Relaxed structures from a DFT study of O on P's site at the intrinsic stacking fault on (111) in GaP (F-43m)

They can include metastable forms, forms that only their symmetry keeps from distorting, and reference structures, such as a clean host or a free molecule. Many lattices were held, and may come from another functional. Learned potentials proposed many of the starting structures, and made any amorphous part.

A periodic cell with the fault and a point defect at one site (96 Ga, 1 O and 95 P atoms, charge +1), relaxed in r2SCAN:
192
Lattice="11.5961 -6.695 0 0 13.3901 0 0 0 25.2799" pbc="T T T"
P 7.738 -0.002 2.348
P 3.87 6.689 2.348
P 5.817 -3.359 2.364
P 9.671 -3.352 2.361
P 0.006 -0.004 2.356
P 3.872 -0.006 2.353
P 1.934 3.34 2.359
P 5.796 3.339 2.358
P 9.67 3.349 2.359
P 0.006 6.7 2.358
P 7.738 6.69 2.361
P 1.941 10.039 2.353
Ga 1.939 -1.12 3.139
Ga 5.808 -1.122 3.133
Ga 9.67 -1.116 3.137
Ga 7.736 2.229 3.136
Ga 1.937 5.575 3.136
Ga 5.801 5.573 3.137
Ga 3.875 8.92 3.133
Ga 7.752 -4.477 3.167
Ga 0.004 2.223 3.151
Ga 3.863 2.221 3.152
Ga 9.673 5.579 3.15
Ga 0.008 8.933 3.151
P 1.946 -1.124 5.515
P 5.815 -1.125 5.502
P 9.674 -1.117 5.507
P 0.012 2.221 5.53
P 3.862 2.214 5.53
P 7.74 2.228 5.505
P 1.941 5.572 5.505
P 5.804 5.57 5.507
P 9.679 5.574 5.529
P 0.013 8.937 5.53
P 3.882 8.916 5.502
P 7.772 -4.487 5.553
Ga 3.884 -2.243 6.279
Ga 7.746 -2.239 6.292
Ga 1.928 1.093 6.327
Ga 5.811 1.106 6.287
Ga 9.674 1.116 6.292
Ga 0.008 4.46 6.29
Ga 3.87 4.454 6.292
Ga 7.737 4.458 6.29
Ga 1.947 7.804 6.287
Ga 5.813 7.801 6.292
Ga 0.017 11.174 6.327
Ga 9.713 -5.608 6.369
P 3.888 -2.244 8.644
P 7.746 -2.239 8.662
P 1.947 1.094 8.723
P 5.824 1.108 8.654
P 9.678 1.116 8.663
P 0.007 4.46 8.66
P 3.873 4.451 8.663
P 7.738 4.46 8.66
P 1.953 7.793 8.654
P 5.813 7.801 8.662
P 0.026 11.158 8.722
P 9.756 -5.632 8.789
Ga 5.814 -3.356 9.444
Ga 9.674 -3.362 9.436
Ga 3.906 -0.019 9.44
Ga 5.806 3.338 9.446
Ga 0.013 6.693 9.446
Ga 7.749 6.694 9.436
Ga 1.969 10.017 9.439
Ga 7.751 -0.004 9.453
Ga 1.936 3.346 9.452
Ga 9.667 3.346 9.452
Ga 3.879 6.68 9.453
Ga 0.112 -0.064 9.691
O 0.353 -0.204 11.699
P 5.818 -3.359 11.825
P 9.673 -3.304 11.821
P 3.863 -0.03 11.81
P 7.741 0.045 11.833
P 11.594 0.002 11.825
P 1.872 3.251 11.823
P 5.796 3.349 11.825
P 9.717 3.448 11.822
P 3.832 6.663 11.833
P 7.698 6.666 11.821
P 1.957 10.06 11.81
Ga 1.815 0.939 12.497
Ga 0.093 11.349 12.498
Ga 3.894 -2.248 12.621
Ga 7.714 -2.188 12.643
Ga 5.777 1.127 12.633
Ga 9.696 1.174 12.63
Ga 3.831 4.406 12.63
Ga 1.913 7.824 12.634
Ga 5.752 7.803 12.643
Ga 7.731 4.444 12.652
Ga 0.018 4.473 12.652
Ga 9.329 -5.385 12.763
P 1.881 1.087 14.905
P 0 11.22 14.905
P 9.642 -5.566 15.05
P 3.867 -2.232 14.991
P 7.718 -2.213 15.011
P 11.587 -2.217 15.014
P 5.775 1.123 15.002
P 9.657 1.137 14.999
P 3.844 4.459 14.999
P 7.714 4.465 15.014
P 1.915 7.829 15.002
P 5.776 7.814 15.011
Ga 5.789 -3.342 15.807
Ga 9.651 -3.308 15.819
Ga 0.008 -0.004 15.812
Ga 3.832 0.001 15.763
Ga 7.717 0.024 15.798
Ga 11.585 0.02 15.804
Ga 1.913 3.324 15.762
Ga 5.776 3.349 15.804
Ga 9.675 3.377 15.762
Ga 3.838 6.696 15.798
Ga 7.691 6.687 15.819
Ga 1.915 10.073 15.763
P 3.843 0.009 18.134
P 1.922 3.335 18.133
P 9.669 3.363 18.133
P 1.914 10.058 18.134
P 11.579 -6.685 18.165
P 5.786 -3.341 18.163
P 9.651 -3.337 18.174
P 7.72 0.013 18.159
P 11.585 0.007 18.163
P 5.787 3.354 18.163
P 3.849 6.698 18.159
P 7.715 6.701 18.174
Ga 1.923 -1.11 18.948
Ga 5.78 -1.103 18.94
Ga 3.853 2.232 18.947
Ga 7.731 2.247 18.94
Ga 11.59 2.242 18.947
Ga 1.92 5.571 18.94
Ga 3.845 8.936 18.94
Ga 7.716 -4.455 18.961
Ga 11.589 -4.453 18.956
Ga 9.651 -1.101 18.959
Ga 5.78 5.583 18.959
Ga 9.651 5.581 18.956
P 7.723 -4.459 21.322
P 11.59 -4.46 21.32
P 1.927 -1.113 21.314
P 5.789 -1.11 21.308
P 9.656 -1.11 21.322
P 3.858 2.233 21.312
P 7.729 2.24 21.308
P 11.591 2.237 21.312
P 1.924 5.576 21.309
P 5.789 5.582 21.322
P 9.657 5.582 21.32
P 3.855 8.931 21.308
Ga 9.658 -5.576 22.11
Ga 3.861 -2.229 22.107
Ga 7.722 -2.226 22.107
Ga 11.59 -2.228 22.112
Ga 1.928 1.118 22.108
Ga 5.795 1.121 22.1
Ga 9.659 1.124 22.107
Ga 3.856 4.463 22.107
Ga 7.724 4.467 22.112
Ga 11.592 4.466 22.108
Ga 1.926 7.811 22.1
Ga 5.788 7.815 22.107
P 9.663 -5.58 24.477
P 3.87 -2.235 24.477
P 7.73 -2.231 24.475
P 11.595 -2.23 24.481
P 1.932 1.114 24.475
P 5.798 1.116 24.469
P 9.664 1.12 24.475
P 3.861 4.46 24.475
P 7.728 4.463 24.481
P 1.932 7.81 24.469
P 5.797 7.81 24.475
P 0.001 11.159 24.475
Ga 5.804 -3.352 25.271
Ga 9.663 -3.349 25.268
Ga 0 -0.001 25.265
Ga 3.867 -0.001 25.262
Ga 7.732 0.002 25.259
Ga 1.931 3.344 25.268
Ga 5.794 3.345 25.266
Ga 9.665 3.35 25.268
Ga 0 6.699 25.266
Ga 3.864 6.693 25.259
Ga 7.731 6.695 25.268
Ga 1.934 10.041 25.262

A periodic cell with the fault and a point defect at one site (96 Ga, 1 O and 95 P atoms, charge +1), relaxed in r2SCAN:
192
Lattice="11.5961 -6.695 0 0 13.3901 0 0 0 25.2799" pbc="T T T"
P 5.79 -3.336 2.334
P 9.663 -3.342 2.343
P 0 0.007 2.347
P 3.866 0.007 2.343
P 1.935 3.353 2.343
P 5.807 3.359 2.334
P 9.663 3.356 2.346
P 7.731 6.702 2.343
P 1.934 10.051 2.346
P 7.731 0.007 2.353
P 0 6.701 2.352
P 3.866 6.702 2.353
Ga 7.725 -4.455 3.128
Ga 1.934 -1.109 3.138
Ga 5.797 -1.11 3.139
Ga 9.664 -1.111 3.141
Ga 0.001 2.239 3.136
Ga 3.872 2.24 3.129
Ga 7.732 2.24 3.14
Ga 1.934 5.584 3.141
Ga 5.8 5.585 3.139
Ga 9.663 5.586 3.138
Ga 0.001 8.935 3.136
Ga 3.866 8.935 3.14
P 7.729 -4.463 5.498
P 1.933 -1.115 5.505
P 5.798 -1.118 5.508
P 9.665 -1.117 5.509
P 0 2.232 5.504
P 3.868 2.232 5.499
P 7.729 2.233 5.509
P 1.931 5.578 5.509
P 5.798 5.577 5.508
P 9.663 5.58 5.505
P 0 8.927 5.504
P 3.868 8.928 5.509
Ga 9.662 -5.579 6.29
Ga 3.864 -2.23 6.299
Ga 7.733 -2.235 6.296
Ga 1.935 1.116 6.29
Ga 5.796 1.113 6.296
Ga 9.663 1.116 6.293
Ga 0 4.459 6.301
Ga 3.864 4.46 6.296
Ga 7.732 4.465 6.299
Ga 1.934 7.812 6.293
Ga 5.801 7.808 6.296
Ga 0 11.158 6.293
P 7.734 -2.243 8.666
P 1.932 1.109 8.661
P 5.793 1.107 8.666
P 9.662 1.11 8.662
P 0 4.451 8.673
P 3.862 4.453 8.666
P 7.732 4.46 8.67
P 1.933 7.805 8.662
P 5.803 7.802 8.666
P 9.664 7.804 8.661
P 0 11.152 8.662
P 3.864 11.155 8.67
Ga 7.729 -0.009 9.45
Ga 0 6.687 9.449
Ga 3.867 6.686 9.45
Ga 0 13.383 9.45
Ga 9.664 -3.363 9.468
Ga 3.857 -0.004 9.467
Ga 1.933 3.331 9.468
Ga 5.799 3.34 9.454
Ga 9.666 3.341 9.458
Ga 7.739 6.691 9.468
Ga 1.93 10.036 9.458
Ga 5.797 10.035 9.454
P 7.727 -0.017 11.831
P 5.799 3.335 11.834
P 9.667 3.336 11.843
P 0 6.682 11.829
P 3.869 6.679 11.831
P 1.929 10.031 11.843
P 5.798 10.03 11.834
P 0 13.371 11.837
P 9.665 -3.38 11.858
P 3.849 -0.007 11.857
P 1.931 3.315 11.858
P 7.748 6.689 11.858
Ga 7.732 -2.249 12.625
Ga 5.795 1.102 12.624
Ga 9.661 1.099 12.618
Ga 3.864 4.447 12.625
Ga 0 4.451 12.62
Ga 7.73 4.45 12.628
Ga 1.935 7.794 12.618
Ga 5.801 7.797 12.624
Ga 3.866 11.145 12.628
Ga 0 11.154 12.642
Ga 1.903 1.083 12.681
Ga 9.692 7.779 12.681
P 7.73 -2.254 15.007
P 5.798 1.102 15.005
P 9.659 1.089 14.998
P 3.867 4.441 15.007
P 0 4.457 15.002
P 7.734 4.453 15.008
P 1.938 7.784 14.998
P 5.8 7.798 15.005
P 0 11.133 15.038
P 3.863 11.147 15.008
P 1.883 1.068 15.1
P 9.715 7.763 15.1
Ga 9.674 -3.361 15.773
Ga 3.868 -0.008 15.793
Ga 7.727 -0.019 15.79
Ga 1.923 3.334 15.774
Ga 5.804 3.333 15.79
Ga 9.659 3.313 15.781
Ga 0.001 6.687 15.79
Ga 3.87 6.677 15.79
Ga 7.73 6.688 15.793
Ga 1.939 10.008 15.781
Ga 5.793 10.028 15.791
Ga 0.001 13.286 16.021
O 0.001 13.031 18.033
P 9.627 -3.33 18.147
P 1.97 3.365 18.147
P 9.693 3.354 18.142
P 1.904 10.05 18.141
P 5.797 -3.341 18.158
P 3.76 0.001 18.153
P 7.694 0.018 18.157
P 5.8 3.354 18.158
P 0.001 6.687 18.158
P 3.904 6.713 18.157
P 7.837 6.697 18.152
Ga 9.878 5.613 18.828
Ga 1.72 12.309 18.828
Ga 0.001 8.912 18.95
Ga 5.74 -1.108 18.951
Ga 9.64 -1.074 18.963
Ga 3.882 2.221 18.967
Ga 7.739 2.259 18.952
Ga 1.959 5.62 18.963
Ga 5.858 5.587 18.952
Ga 7.715 8.916 18.967
Ga 3.858 8.955 18.952
Ga 0.001 2.593 19.074
P 1.87 -1.076 21.224
P 9.728 5.619 21.224
P 7.723 -4.446 21.321
P 5.785 -1.094 21.309
P 9.654 -1.097 21.321
P 3.874 2.249 21.321
P 7.74 2.252 21.31
P 1.944 5.598 21.321
P 5.812 5.602 21.309
P 0.001 8.94 21.315
P 3.857 8.947 21.31
P 0.001 2.242 21.353
Ga 3.83 -2.197 22.053
Ga 7.717 -2.213 22.11
Ga 1.956 1.119 22.103
Ga 5.808 1.135 22.112
Ga 9.667 1.137 22.115
Ga 0.001 4.514 22.122
Ga 3.881 4.482 22.11
Ga 7.767 4.498 22.053
Ga 1.931 7.833 22.115
Ga 5.789 7.83 22.111
Ga 9.642 7.814 22.103
Ga 0.001 11.174 22.111
P 3.845 -2.207 24.431
P 7.753 4.488 24.431
P 9.666 -5.571 24.464
P 7.724 -2.218 24.47
P 1.932 1.124 24.464
P 5.803 1.13 24.471
P 9.664 1.128 24.476
P 0.001 4.475 24.478
P 3.873 4.477 24.47
P 1.934 7.823 24.476
P 5.794 7.825 24.471
P 0.001 11.17 24.469
Ga 5.78 -3.327 25.244
Ga 5.817 3.368 25.244
Ga 9.657 -3.338 25.258
Ga 0.001 0.008 25.263
Ga 3.867 0.011 25.258
Ga 7.732 0.012 25.269
Ga 1.94 3.357 25.258
Ga 9.664 3.362 25.261
Ga 0.001 6.711 25.269
Ga 3.866 6.707 25.269
Ga 7.73 6.707 25.258
Ga 1.934 10.057 25.261

A periodic cell with the fault and a point defect at one site (96 Ga, 1 O and 95 P atoms, charge +1), relaxed in r2SCAN:
192
Lattice="11.5961 -6.695 0 0 13.3901 0 0 0 25.2799" pbc="T T T"
P 5.8 -3.349 2.345
P 9.663 -3.345 2.345
P 0 0 2.343
P 3.868 -0.001 2.345
P 7.731 0 2.34
P 1.934 3.35 2.345
P 5.797 3.346 2.345
P 9.662 3.345 2.345
P 0 6.697 2.345
P 3.866 6.695 2.34
P 7.729 6.694 2.345
P 1.935 10.04 2.345
Ga 7.733 -4.464 3.128
Ga 1.935 -1.117 3.121
Ga 5.802 -1.117 3.129
Ga 9.663 -1.113 3.129
Ga 0.001 2.233 3.121
Ga 3.865 2.231 3.128
Ga 7.729 2.229 3.129
Ga 1.934 5.583 3.129
Ga 5.795 5.578 3.129
Ga 9.663 5.578 3.121
Ga 0 8.928 3.128
Ga 3.869 8.924 3.129
P 7.727 -4.461 5.505
P 1.939 -1.119 5.497
P 5.804 -1.119 5.501
P 9.663 -1.11 5.501
P 0.001 2.238 5.497
P 3.87 2.234 5.505
P 7.726 2.227 5.501
P 1.934 5.585 5.501
P 5.793 5.576 5.501
P 9.659 5.576 5.497
P 0 8.921 5.505
P 3.871 8.922 5.501
Ga 9.663 -5.579 6.257
Ga 3.875 -2.237 6.279
Ga 7.738 -2.229 6.294
Ga 1.934 1.116 6.257
Ga 5.798 1.108 6.294
Ga 9.658 1.12 6.295
Ga 0.001 4.474 6.279
Ga 3.859 4.466 6.295
Ga 7.722 4.458 6.279
Ga 1.939 7.815 6.294
Ga 5.8 7.803 6.295
Ga 0.001 11.157 6.257
P 3.881 -2.241 8.647
P 0 4.481 8.647
P 7.716 4.454 8.647
P 9.633 -5.561 8.66
P 7.741 -2.232 8.666
P 1.964 1.134 8.66
P 5.793 1.107 8.666
P 9.659 1.124 8.666
P 3.856 4.463 8.666
P 1.938 7.819 8.666
P 5.803 7.802 8.666
P 0 11.122 8.66
Ga 0 0 9.11
Ga 5.813 -3.356 9.455
Ga 9.684 -3.323 9.465
Ga 3.877 -0.03 9.465
Ga 7.731 0 9.467
Ga 5.784 3.339 9.455
Ga 1.913 3.372 9.465
Ga 9.633 3.352 9.465
Ga 0.001 6.711 9.455
Ga 3.866 6.695 9.467
Ga 7.72 6.665 9.465
Ga 1.964 10.047 9.465
P 5.814 -3.357 11.827
P 9.728 -3.433 11.835
P 3.76 -0.013 11.835
P 7.731 0 11.842
P 1.869 3.262 11.835
P 5.783 3.338 11.827
P 9.705 3.445 11.835
P 0 6.713 11.827
P 3.866 6.694 11.842
P 7.837 6.682 11.835
P 1.892 10.14 11.835
O 0 0 12.183
Ga 9.877 -5.703 12.635
Ga 7.768 -2.272 12.63
Ga 3.88 -2.24 12.629
Ga 1.719 0.992 12.636
Ga 5.745 1.103 12.63
Ga 9.679 1.167 12.63
Ga 3.828 4.423 12.63
Ga 0 4.479 12.629
Ga 7.717 4.455 12.629
Ga 5.851 7.798 12.63
Ga 1.917 7.862 12.63
Ga 0 11.404 12.636
P 9.699 -5.6 15.002
P 3.876 -2.238 14.999
P 7.742 -2.239 14.999
P 1.899 1.095 15.002
P 5.787 1.109 14.999
P 9.665 1.129 14.999
P 0.001 4.475 14.999
P 3.855 4.456 14.999
P 7.721 4.457 14.999
P 1.933 7.824 14.999
P 5.81 7.805 14.999
P 0.001 11.198 15.002
Ga 5.809 -3.353 15.795
Ga 9.676 -3.352 15.787
Ga 3.857 -0.008 15.787
Ga 7.732 0 15.784
Ga 1.922 3.343 15.787
Ga 5.789 3.342 15.795
Ga 9.662 3.359 15.787
Ga 0.001 6.706 15.795
Ga 3.866 6.695 15.784
Ga 7.741 6.687 15.787
Ga 1.935 10.054 15.787
Ga 0.001 0 15.871
P 7.731 0 18.148
P 3.866 6.695 18.148
P 9.666 -3.353 18.152
P 5.801 -3.349 18.155
P 0 0 18.21
P 3.86 0 18.152
P 1.931 3.342 18.152
P 5.796 3.346 18.155
P 9.667 3.352 18.152
P 0 6.697 18.155
P 7.737 6.695 18.152
P 1.93 10.047 18.152
Ga 7.733 -4.465 18.945
Ga 5.798 -1.115 18.939
Ga 9.663 -1.118 18.939
Ga 3.864 2.23 18.945
Ga 7.733 2.232 18.939
Ga 1.934 5.577 18.939
Ga 5.8 5.58 18.939
Ga 0.001 8.928 18.945
Ga 3.864 8.927 18.939
Ga 1.94 -1.12 18.963
Ga 0.001 2.24 18.963
Ga 9.657 5.575 18.963
P 7.732 -4.464 21.31
P 1.937 -1.118 21.324
P 5.798 -1.116 21.307
P 9.664 -1.117 21.307
P 0 2.235 21.324
P 3.865 2.231 21.31
P 7.732 2.231 21.307
P 1.933 5.578 21.307
P 5.799 5.579 21.307
P 9.66 5.577 21.324
P 0 8.927 21.31
P 3.865 8.926 21.307
Ga 9.662 -5.579 22.104
Ga 3.87 -2.234 22.103
Ga 7.731 -2.232 22.096
Ga 1.935 1.116 22.104
Ga 5.799 1.115 22.096
Ga 9.664 1.115 22.096
Ga 0 4.468 22.103
Ga 3.866 4.464 22.096
Ga 7.727 4.461 22.103
Ga 1.934 7.81 22.096
Ga 5.798 7.81 22.096
Ga 0.001 11.156 22.104
P 9.663 -5.579 24.471
P 3.869 -2.234 24.471
P 7.731 -2.232 24.465
P 1.934 1.116 24.471
P 5.799 1.115 24.465
P 9.664 1.115 24.465
P 0 4.466 24.471
P 3.866 4.463 24.465
P 7.728 4.461 24.471
P 1.933 7.81 24.465
P 5.798 7.81 24.465
P 0 11.157 24.471
Ga 5.801 -3.349 25.254
Ga 9.663 -3.346 25.254
Ga 0 0 25.253
Ga 3.868 -0.001 25.254
Ga 7.731 0 25.25
Ga 1.934 3.349 25.254
Ga 5.796 3.346 25.254
Ga 9.663 3.346 25.254
Ga 0.001 6.698 25.254
Ga 3.866 6.695 25.25
Ga 7.729 6.694 25.254
Ga 1.935 10.041 25.254

A periodic cell with the fault and a point defect at one site (96 Ga, 1 O and 95 P atoms, charge +1), relaxed in r2SCAN:
192
Lattice="11.5961 -6.695 0 0 13.3901 0 0 0 25.2799" pbc="T T T"
P 7.73 -0.003 2.348
P 3.863 6.695 2.348
P 9.666 -3.352 2.36
P 3.862 -0.003 2.362
P 11.594 0.007 2.358
P 1.929 3.345 2.362
P 5.783 3.338 2.365
P 9.66 3.346 2.354
P 7.729 6.691 2.354
P 11.595 6.693 2.357
P 1.93 10.046 2.36
P 5.804 10.036 2.358
Ga 5.799 -1.12 3.137
Ga 9.663 -1.117 3.136
Ga 7.725 2.227 3.134
Ga 1.93 5.581 3.137
Ga 5.792 5.575 3.134
Ga 9.662 5.578 3.14
Ga 3.864 8.926 3.136
Ga 1.928 -1.114 3.151
Ga 0 2.225 3.151
Ga 3.848 2.221 3.168
Ga 11.593 2.24 3.152
Ga 7.737 8.918 3.152
P 11.589 -4.472 5.53
P 5.797 -1.123 5.508
P 9.659 -1.12 5.506
P 7.719 2.223 5.502
P 11.587 2.244 5.53
P 1.927 5.58 5.508
P 5.786 5.572 5.502
P 9.656 5.574 5.516
P 3.86 8.924 5.506
P 7.739 8.912 5.53
P 1.923 12.271 5.53
P 3.829 2.21 5.554
Ga 7.73 -2.239 6.293
Ga 11.592 -2.232 6.291
Ga 5.789 1.108 6.293
Ga 9.654 1.111 6.288
Ga 3.855 4.458 6.293
Ga 7.717 4.455 6.28
Ga 11.584 4.481 6.328
Ga 1.926 7.813 6.293
Ga 5.79 7.804 6.287
Ga 9.674 7.791 6.328
Ga 3.864 11.154 6.291
Ga 1.888 1.089 6.37
P 7.714 4.453 8.644
P 7.728 -2.242 8.664
P 11.594 -2.234 8.66
P 5.788 1.108 8.663
P 9.647 1.099 8.655
P 3.855 4.458 8.663
P 11.575 4.464 8.723
P 1.923 7.813 8.664
P 5.777 7.804 8.655
P 9.654 7.791 8.723
P 3.863 11.157 8.66
P 1.845 1.064 8.789
Ga 3.852 0.001 9.436
Ga 11.588 0 9.447
Ga 1.927 3.335 9.436
Ga 5.788 3.341 9.444
Ga 9.631 3.324 9.441
Ga 7.695 6.678 9.44
Ga 5.794 10.034 9.447
Ga 9.665 -3.347 9.453
Ga 7.721 -0.014 9.454
Ga 3.849 6.693 9.454
Ga 1.935 10.043 9.453
Ga 11.488 6.632 9.691
O 11.244 6.492 11.699
P 9.73 -3.442 11.823
P 5.806 -3.345 11.825
P 3.904 -0.027 11.822
P 7.769 -0.03 11.833
P 5.783 3.339 11.825
P 1.929 3.393 11.822
P 9.644 3.367 11.811
P 0.007 6.7 11.825
P 3.859 6.743 11.833
P 7.738 6.668 11.811
P 1.884 10.147 11.823
Ga 11.507 4.657 12.498
Ga 9.786 7.636 12.499
Ga 7.77 -2.288 12.631
Ga 5.849 1.111 12.643
Ga 9.687 1.13 12.634
Ga 7.708 4.449 12.621
Ga 3.887 4.51 12.643
Ga 5.823 7.824 12.634
Ga 1.904 7.872 12.63
Ga 11.584 -2.219 12.653
Ga 3.871 11.141 12.653
Ga 2.276 1.314 12.766
P 9.722 -5.607 14.906
P 0.006 11.223 14.905
P 3.888 -2.228 15.015
P 7.758 -2.234 14.999
P 5.826 1.121 15.012
P 9.687 1.136 15.002
P 0.015 4.481 15.015
P 3.884 4.484 15.012
P 7.734 4.465 14.991
P 1.945 7.835 14.999
P 5.827 7.82 15.002
P 1.961 1.132 15.052
Ga 9.688 -3.369 15.762
Ga 5.826 -3.344 15.805
Ga 3.912 -0.007 15.82
Ga 7.764 0.003 15.798
Ga 1.951 3.39 15.82
Ga 5.812 3.355 15.807
Ga 9.687 3.38 15.763
Ga 0.017 6.717 15.805
Ga 3.885 6.722 15.798
Ga 7.771 6.698 15.764
Ga 11.594 6.693 15.813
Ga 1.926 10.074 15.762
P 9.679 -3.358 18.134
P 9.687 3.365 18.134
P 7.758 6.706 18.135
P 1.932 10.06 18.134
P 5.815 -3.339 18.164
P 0.022 0.012 18.166
P 3.885 0.008 18.175
P 7.752 0.005 18.159
P 1.95 3.36 18.175
P 5.815 3.357 18.164
P 0.016 6.704 18.164
P 3.881 6.71 18.159
Ga 7.748 -4.461 18.947
Ga 9.682 -1.121 18.94
Ga 7.756 2.243 18.941
Ga 5.821 5.594 18.941
Ga 9.678 5.587 18.949
Ga 0.011 8.939 18.947
Ga 3.87 8.944 18.94
Ga 1.95 -1.112 18.957
Ga 5.821 -1.11 18.96
Ga 0.013 2.244 18.957
Ga 3.885 2.242 18.962
Ga 1.95 5.596 18.96
P 7.742 -4.461 21.312
P 1.943 -1.111 21.32
P 5.811 -1.111 21.323
P 9.676 -1.118 21.309
P 0.01 2.237 21.32
P 3.877 2.237 21.323
P 7.745 2.238 21.309
P 1.944 5.587 21.323
P 5.811 5.587 21.309
P 9.673 5.584 21.315
P 0.009 8.934 21.312
P 3.871 8.937 21.309
Ga 9.672 -5.576 22.109
Ga 3.876 -2.227 22.113
Ga 7.744 -2.231 22.108
Ga 1.942 1.121 22.111
Ga 5.812 1.122 22.108
Ga 9.674 1.117 22.1
Ga 0.01 4.469 22.113
Ga 3.878 4.471 22.108
Ga 7.739 4.467 22.108
Ga 1.941 7.821 22.108
Ga 5.805 7.818 22.1
Ga 0.008 11.163 22.109
P 9.668 -5.579 24.476
P 3.872 -2.23 24.481
P 7.738 -2.233 24.475
P 1.937 1.117 24.478
P 5.802 1.117 24.476
P 9.668 1.117 24.47
P 0.005 4.467 24.482
P 3.87 4.466 24.476
P 7.731 4.462 24.478
P 1.936 7.817 24.475
P 5.802 7.813 24.47
P 0.003 11.161 24.476
Ga 5.806 -3.349 25.267
Ga 9.669 -3.349 25.268
Ga 0.004 0.001 25.266
Ga 3.869 0.002 25.269
Ga 7.736 0 25.26
Ga 1.937 3.348 25.269
Ga 5.796 3.346 25.272
Ga 9.666 3.348 25.262
Ga 0.004 6.701 25.266
Ga 3.869 6.699 25.26
Ga 7.733 6.696 25.263
Ga 1.935 10.047 25.268
